Relaxed crystal structures

Cr3AlSi5 (C2), relaxed in r2SCAN:
{"group": "C2", "cell": {"a": 4.443, "b": 7.652, "c": 6.31, "beta": 90.28}, "sites": [["Cr", "2a", 0, 0, 0], ["Cr", "4c", 0.2471, 0.7485, 0.3416], ["Al", "2a", 0, 0.3344, 0], ["Si", "2a", 0, 0.6695, 0], ["Si", "4c", 0.2469, 0.5816, 0.6716], ["Si", "4c", 0.2486, 0.4194, 0.3358]]}

Mo3AlSi5 (C2), relaxed in r2SCAN:
{"group": "C2", "cell": {"a": 4.651, "b": 8.036, "c": 6.534, "beta": 90.34}, "sites": [["Mo", "2a", 0, 0, 0], ["Mo", "4c", 0.2479, 0.7479, 0.341], ["Al", "2a", 0, 0.3359, 0], ["Si", "2a", 0, 0.6671, 0], ["Si", "4c", 0.2426, 0.5798, 0.6709], ["Si", "4c", 0.2437, 0.4197, 0.3343]]}

Sr4AlSi7 (R3), relaxed in r2SCAN:
{"group": "R3", "cell": {"a": 9.355, "c": 11.328}, "sites": [["Sr", "3a", 0, 0, 0], ["Sr", "9b", 0.0038, 0.7481, 0.4888], ["Al", "3a", 0, 0, 0.6973], ["Si", "3a", 0, 0, 0.2923], ["Si", "9b", 0.0475, 0.4412, 0.3931], ["Si", "9b", 0.1189, 0.3885, 0.924]]}

Tc3Al2Si4 (C2), relaxed in r2SCAN:
{"group": "C2", "cell": {"a": 7.915, "b": 4.563, "c": 6.569, "beta": 89.35}, "sites": [["Tc", "2a", 0, 0, 0], ["Tc", "4c", 0.2582, 0.2778, 0.3272], ["Al", "4c", 0.08, 0.2827, 0.6705], ["Si", "4c", 0.0867, 0.7836, 0.3377], ["Si", "4c", 0.165, 0.5228, 0.0068]]}

Ba6AlSi5 (Amm2), relaxed in r2SCAN:
{"group": "Amm2", "cell": {"a": 12.616, "b": 5.065, "c": 12.303}, "sites": [["Al", "2a", 0, 0, 0.061], ["Si", "4c", 0.1725, 0, 0.9428], ["Si", "4c", 0.3367, 0, 0.053], ["Si", "2b", 0.5, 0, 0.9401], ["Ba", "2a", 0, 0, 0.3631], ["Ba", "4c", 0.1751, 0, 0.6415], ["Ba", "4c", 0.3336, 0, 0.3595], ["Ba", "2b", 0.5, 0, 0.6358]]}

Ba4AlSi3 (Cm), relaxed in r2SCAN:
{"group": "Cm", "cell": {"a": 10.159, "b": 8.452, "c": 6.701, "beta": 112.2}, "sites": [["Al", "2a", 0.0305, 0, 0.122], ["Si", "4b", 0.9747, 0.2546, 0.8932], ["Si", "2a", 0.532, 0, 0.1164], ["Ba", "2a", 0.1899, 0, 0.7351], ["Ba", "2a", 0.6775, 0, 0.7258], ["Ba", "4b", 0.8233, 0.2501, 0.2896]]}

Sr5LaAlSi5 (Amm2), relaxed in r2SCAN:
{"group": "Amm2", "cell": {"a": 12.319, "b": 4.782, "c": 11.457}, "sites": [["Al", "2a", 0, 0, 0.066], ["Si", "4c", 0.167, 0, 0.9327], ["Si", "4c", 0.3354, 0, 0.0557], ["Si", "2b", 0.5, 0, 0.9304], ["La", "2a", 0, 0, 0.3641], ["Sr", "4c", 0.1729, 0, 0.6393], ["Sr", "4c", 0.3331, 0, 0.3575], ["Sr", "2b", 0.5, 0, 0.6322]]}

Ba4AlSi3 (C2/m), relaxed in r2SCAN:
{"group": "C2/m", "cell": {"a": 12.42, "b": 5.065, "c": 16.919, "beta": 90.24}, "sites": [["Si", "4i", 0.0535, 0, 0.0617], ["Al", "4i", 0.9364, 0, 0.1891], ["Si", "4i", 0.0522, 0, 0.3169], ["Si", "4i", 0.9433, 0, 0.4386], ["Ba", "4i", 0.3572, 0, 0.0554], ["Ba", "4i", 0.634, 0, 0.1885], ["Ba", "4i", 0.3539, 0, 0.3197], ["Ba", "4i", 0.6353, 0, 0.4377]]}

Ba4AlSi3 (Amm2), relaxed in r2SCAN:
{"group": "Amm2", "cell": {"a": 16.944, "b": 5.063, "c": 12.419}, "sites": [["Si", "2a", 0, 0, 0.946], ["Al", "4c", 0.1286, 0, 0.0598], ["Si", "4c", 0.2569, 0, 0.9432], ["Si", "4c", 0.3786, 0, 0.0521], ["Si", "2b", 0.5, 0, 0.94], ["Ba", "2a", 0, 0, 0.6489], ["Ba", "4c", 0.1259, 0, 0.3645], ["Ba", "4c", 0.2584, 0, 0.6415], ["Ba", "4c", 0.3762, 0, 0.3596], ["Ba", "2b", 0.5, 0, 0.6348]]}

Ba4AlSi3 (Pmc21), relaxed in r2SCAN:
{"group": "Pmc2_1", "cell": {"a": 8.478, "b": 6.574, "c": 9.447}, "sites": [["Al", "2a", 0, 0.3529, 0.03], ["Si", "2b", 0.5, 0.3453, 0.0308], ["Si", "4c", 0.2561, 0.1499, 0.9784], ["Ba", "2a", 0, 0.8646, 0.1858], ["Ba", "2b", 0.5, 0.8565, 0.1868], ["Ba", "4c", 0.2616, 0.6481, 0.8256]]}
